Relaxed structures: AlN

In AlN, one Al atom in 27 was replaced by Na or Zr. All runs used one cell of 54 atoms, in which the atoms and the lattice relaxed.

Na substituting for Al in AlN (F-43m), 1 in 27, spin-polarized, relaxed in r2SCAN:
{"group": "F-43m", "cell": {"a": 13.18}, "sites": [["Al", "16e", 0.1667, 0.1667, 0.6667], ["Al", "16e", 0.1668, 0.1668, 0.3332], ["Al", "24f", 0, 0, 0.3332], ["Al", "48h", 0.0006, 0.1681, 0.8319], ["N", "4d", 0.25, 0.25, 0.75], ["N", "16e", 0.0834, 0.0834, 0.4166], ["N", "16e", 0.0952, 0.0952, 0.0952], ["N", "24g", 0.0837, 0.25, 0.25], ["N", "48h", 0.0836, 0.0836, 0.7499], ["Na", "4a", 0, 0, 0]]}

Na substituting for Al in AlN (F-43m), 1 in 27, spin-polarized, relaxed in PBEsol:
{"group": "F-43m", "cell": {"a": 13.203}, "sites": [["Al", "16e", 0.1668, 0.1668, 0.6668], ["Al", "16e", 0.1668, 0.1668, 0.3332], ["Al", "24f", 0, 0, 0.3332], ["Al", "48h", 0.0006, 0.1681, 0.8319], ["N", "4d", 0.25, 0.25, 0.75], ["N", "16e", 0.0834, 0.0834, 0.4166], ["N", "16e", 0.0954, 0.0954, 0.0954], ["N", "24g", 0.0837, 0.25, 0.25], ["N", "48h", 0.0836, 0.0836, 0.7499], ["Na", "4a", 0, 0, 0]]}

Na substituting for Al in AlN (F-43m), 1 in 27, spin-polarized, relaxed in r2SCAN+rVV10:
{"group": "F-43m", "cell": {"a": 13.165}, "sites": [["Al", "16e", 0.1667, 0.1667, 0.6667], ["Al", "16e", 0.1668, 0.1668, 0.3332], ["Al", "24f", 0, 0, 0.3332], ["Al", "48h", 0.0006, 0.1681, 0.8319], ["N", "4d", 0.25, 0.25, 0.75], ["N", "16e", 0.0834, 0.0834, 0.4166], ["N", "16e", 0.0951, 0.0951, 0.0951], ["N", "24g", 0.0836, 0.25, 0.25], ["N", "48h", 0.0836, 0.0836, 0.7499], ["Na", "4a", 0, 0, 0]]}

Zr substituting for Al in AlN (F-43m), 1 in 27, spin-polarized, relaxed in r2SCAN:
{"group": "F-43m", "cell": {"a": 13.183}, "sites": [["Al", "16e", 0.1666, 0.1666, 0.6666], ["Al", "16e", 0.1666, 0.1666, 0.3334], ["Al", "24f", 0, 0, 0.3338], ["Al", "48h", 0.0005, 0.169, 0.831], ["N", "4d", 0.25, 0.25, 0.75], ["N", "16e", 0.0835, 0.0835, 0.4165], ["N", "16e", 0.0899, 0.0899, 0.0899], ["N", "24g", 0.0837, 0.25, 0.25], ["N", "48h", 0.0833, 0.0833, 0.75], ["Zr", "4a", 0, 0, 0]]}

Zr substituting for Al in AlN (F-43m), 1 in 27, spin-polarized, relaxed in PBEsol:
{"group": "F-43m", "cell": {"a": 13.2}, "sites": [["Al", "16e", 0.1666, 0.1666, 0.6666], ["Al", "16e", 0.1666, 0.1666, 0.3334], ["Al", "24f", 0, 0, 0.3338], ["Al", "48h", 0.0006, 0.169, 0.831], ["N", "4d", 0.25, 0.25, 0.75], ["N", "16e", 0.0835, 0.0835, 0.4165], ["N", "16e", 0.0895, 0.0895, 0.0895], ["N", "24g", 0.0838, 0.25, 0.25], ["N", "48h", 0.0833, 0.0833, 0.75], ["Zr", "4a", 0, 0, 0]]}

Zr substituting for Al in AlN (F-43m), 1 in 27, spin-polarized, relaxed in r2SCAN+rVV10:
{"group": "F-43m", "cell": {"a": 13.168}, "sites": [["Al", "16e", 0.1666, 0.1666, 0.6666], ["Al", "16e", 0.1666, 0.1666, 0.3334], ["Al", "24f", 0, 0, 0.3338], ["Al", "48h", 0.0005, 0.169, 0.831], ["N", "4d", 0.25, 0.25, 0.75], ["N", "16e", 0.0835, 0.0835, 0.4165], ["N", "16e", 0.09, 0.09, 0.09], ["N", "24g", 0.0837, 0.25, 0.25], ["N", "48h", 0.0833, 0.0833, 0.75], ["Zr", "4a", 0, 0, 0]]}
